Relaxed structures: P-62m TaN(10-11) on Im-3m Ta(110)

3 cells of TaN(10-11) on 10 of Ta(110), with [2-1-1-3] along [1-1-1]; the film is strained by −3.6% and −4.6% in the plane and +3.0% along its normal. The learned potential PET-MAD placed the film on the substrate, for up to three pairs of terminations. DFT then relaxed up to 6 Å on each side of the interface, with the rest of the substrate held and the rest of the film rigid, and the same atoms of each slab alone.

The interface (45 N and 95 Ta atoms), relaxed in r2SCAN+rVV10:
140
Lattice="5.7054 0 0 0.9509 13.4478 0 0 0 36" pbc="T T F"
Ta 1.902 2.687 6.541
Ta 4.755 2.687 6.541
Ta 0.952 5.376 6.541
Ta 3.804 5.376 6.541
Ta 2.853 8.066 6.541
Ta 5.706 8.066 6.541
Ta 1.902 10.756 6.541
Ta 4.755 10.756 6.541
Ta 0.951 13.445 6.541
Ta 3.804 13.445 6.541
Ta 0.951 1.344 8.746
Ta 3.804 1.344 8.746
Ta 2.853 4.034 8.746
Ta 5.706 4.034 8.746
Ta 1.902 6.723 8.746
Ta 4.755 6.723 8.746
Ta 0.951 9.413 8.746
Ta 3.804 9.413 8.746
Ta 2.853 12.102 8.746
Ta 5.706 12.102 8.746
Ta 0 0 11.111
Ta 2.853 0 11.111
Ta 1.902 2.69 11.111
Ta 4.755 2.69 11.111
Ta 0.951 5.379 11.111
Ta 3.804 5.379 11.111
Ta 2.853 8.069 11.111
Ta 5.705 8.069 11.111
Ta 1.902 10.758 11.111
Ta 4.755 10.758 11.111
Ta 3.841 1.302 13.319
Ta 0.967 1.397 13.421
Ta 2.733 3.993 13.392
Ta 5.604 4.059 13.433
Ta 4.704 6.736 13.431
Ta 1.005 9.43 13.422
Ta 5.744 12.092 13.4
Ta 1.854 6.742 13.46
Ta 3.845 9.429 13.457
Ta 2.911 12.088 13.459
Ta 4.454 2.578 15.574
Ta 3.096 0.133 15.687
Ta 3.483 5.223 15.692
Ta 5.757 8.232 15.729
Ta 1.2 13.417 15.661
Ta 0.695 5.516 15.842
Ta 2.947 7.991 15.814
Ta 4.84 10.932 15.779
Ta 2.02 10.632 15.983
Ta 1.532 2.74 16.209
N 1.55 0.773 17.226
N 6.007 9.841 17.249
N 3.801 5.318 17.628
Ta 4.832 3.641 18.036
Ta 1.294 8.169 18.133
Ta 3.451 12.508 18.106
Ta 5.425 0.464 18.346
Ta 4.187 9.524 18.314
N 1.134 3.203 18.404
Ta 1.978 5.027 18.395
N 3.283 7.759 18.407
N 5.451 12.191 18.61
Ta 2.626 1.868 18.813
Ta 4.83 6.478 18.855
Ta 1.268 10.899 18.89
N 4.636 1.994 19.423
N 1.151 6.508 19.486
N 3.318 10.934 19.501
N 2.797 0.133 19.988
N 5.051 4.637 19.96
N 1.547 9.126 20.017
Ta 0.461 2.958 20.506
Ta 2.668 7.467 20.545
Ta 4.851 11.937 20.587
N 2.436 2.581 20.939
Ta 3.333 4.356 20.944
N 4.655 7.073 20.969
Ta 5.528 8.852 20.965
N 1.139 11.559 21.008
Ta 2.037 13.328 20.964
Ta 3.955 1.264 21.364
Ta 0.478 5.743 21.372
Ta 2.675 10.225 21.393
N 0.246 1.392 21.953
N 2.479 5.858 21.955
N 4.675 10.341 21.983
N 0.674 3.962 22.459
N 2.892 8.445 22.476
N 5.108 12.942 22.484
Ta 1.788 2.313 23.045
Ta 4.007 6.793 23.051
Ta 6.219 11.281 23.063
N 3.763 1.93 23.47
Ta 4.666 3.699 23.462
N 5.982 6.412 23.47
Ta 1.179 8.182 23.462
N 2.495 10.895 23.47
Ta 3.398 12.664 23.462
Ta 5.305 0.603 23.884
Ta 1.818 5.086 23.884
Ta 4.037 9.569 23.884
N 1.6 0.711 24.467
N 3.819 5.194 24.467
N 6.038 9.676 24.467
N 2.01 3.302 24.982
N 4.229 7.785 24.982
N 6.447 12.267 24.982
Ta 3.137 1.653 25.569
Ta 5.356 6.135 25.569
Ta 1.869 10.618 25.569
N 5.116 1.269 25.988
Ta 0.316 3.032 25.997
N 1.629 5.751 25.988
Ta 2.535 7.514 25.997
N 3.848 10.234 25.988
Ta 4.753 11.997 25.997
Ta 3.157 4.433 26.389
Ta 5.376 8.916 26.389
Ta 1.889 13.398 26.389
N 2.933 0.06 26.98
N 5.152 4.542 26.98
N 1.665 9.025 26.98
N 3.33 2.648 27.458
N 5.549 7.131 27.458
N 2.062 11.613 27.458
Ta 4.539 0.987 28.101
Ta 1.052 5.469 28.101
Ta 3.271 9.952 28.101
Ta 1.599 2.427 28.502
Ta 3.818 6.91 28.502
Ta 6.037 11.392 28.502
N 0.797 0.613 28.601
N 3.016 5.096 28.601
N 5.235 9.578 28.601
Ta 4.553 3.764 28.796
Ta 1.066 8.247 28.796
Ta 3.285 12.729 28.796
N 0.694 3.876 29.444
N 2.913 8.358 29.444
N 5.131 12.841 29.444

The strained slab of P-62m TaN(10-11) alone (45 N and 45 Ta atoms), relaxed in r2SCAN+rVV10:
90
Lattice="5.7054 0 0 0.9509 13.4478 0 0 0 25.6" pbc="T T F"
N 1.487 0.749 6.845
N 3.706 5.231 6.845
N 5.925 9.714 6.845
Ta 4.735 3.696 7.452
Ta 1.248 8.178 7.452
Ta 3.467 12.661 7.452
N 1.041 3.294 7.75
N 3.259 7.777 7.75
N 5.478 12.259 7.75
Ta 5.477 0.56 7.796
Ta 1.99 5.043 7.796
Ta 4.209 9.525 7.796
Ta 2.552 1.973 8.156
Ta 4.771 6.456 8.156
Ta 1.284 10.938 8.156
N 4.597 2.05 8.834
N 1.111 6.532 8.834
N 3.329 11.015 8.834
N 2.776 0.167 9.29
N 4.995 4.65 9.29
N 1.508 9.132 9.29
Ta 0.423 2.998 9.876
Ta 2.642 7.48 9.876
Ta 4.861 11.963 9.876
N 2.403 2.6 10.297
Ta 3.284 4.378 10.285
N 4.622 7.082 10.297
Ta 5.503 8.861 10.285
N 1.135 11.565 10.297
Ta 2.017 13.343 10.285
Ta 3.926 1.286 10.705
Ta 0.44 5.768 10.705
Ta 2.658 10.251 10.705
N 0.219 1.402 11.295
N 2.438 5.885 11.295
N 4.657 10.367 11.295
N 0.644 3.986 11.801
N 2.862 8.469 11.801
N 5.081 12.951 11.801
Ta 1.758 2.331 12.383
Ta 3.977 6.813 12.383
Ta 6.196 11.296 12.383
N 3.737 1.946 12.802
Ta 4.639 3.715 12.794
N 5.955 6.428 12.802
Ta 1.153 8.198 12.794
N 2.469 10.911 12.802
Ta 3.372 12.68 12.794
Ta 5.278 0.619 13.216
Ta 1.792 5.102 13.216
Ta 4.01 9.585 13.216
N 1.573 0.727 13.799
N 3.792 5.21 13.799
N 6.011 9.692 13.799
N 1.983 3.318 14.314
N 4.202 7.801 14.314
N 6.421 12.283 14.314
Ta 3.11 1.669 14.901
Ta 5.329 6.151 14.901
Ta 1.843 10.634 14.901
N 5.089 1.285 15.32
Ta 0.289 3.048 15.329
N 1.602 5.767 15.32
Ta 2.508 7.53 15.329
N 3.821 10.25 15.32
Ta 4.727 12.013 15.329
Ta 3.131 4.449 15.72
Ta 5.349 8.932 15.72
Ta 1.863 13.414 15.72
N 2.907 0.076 16.311
N 5.125 4.558 16.311
N 1.639 9.041 16.311
N 3.304 2.664 16.79
N 5.522 7.147 16.79
N 2.036 11.629 16.79
Ta 4.512 1.003 17.433
Ta 1.025 5.485 17.433
Ta 3.244 9.968 17.433
Ta 1.573 2.443 17.834
Ta 3.792 6.926 17.834
Ta 6.01 11.408 17.834
N 0.771 0.629 17.933
N 2.989 5.112 17.933
N 5.208 9.594 17.933
Ta 4.526 3.78 18.128
Ta 1.039 8.263 18.128
Ta 3.258 12.745 18.128
N 0.667 3.892 18.776
N 2.886 8.374 18.776
N 5.105 12.857 18.776
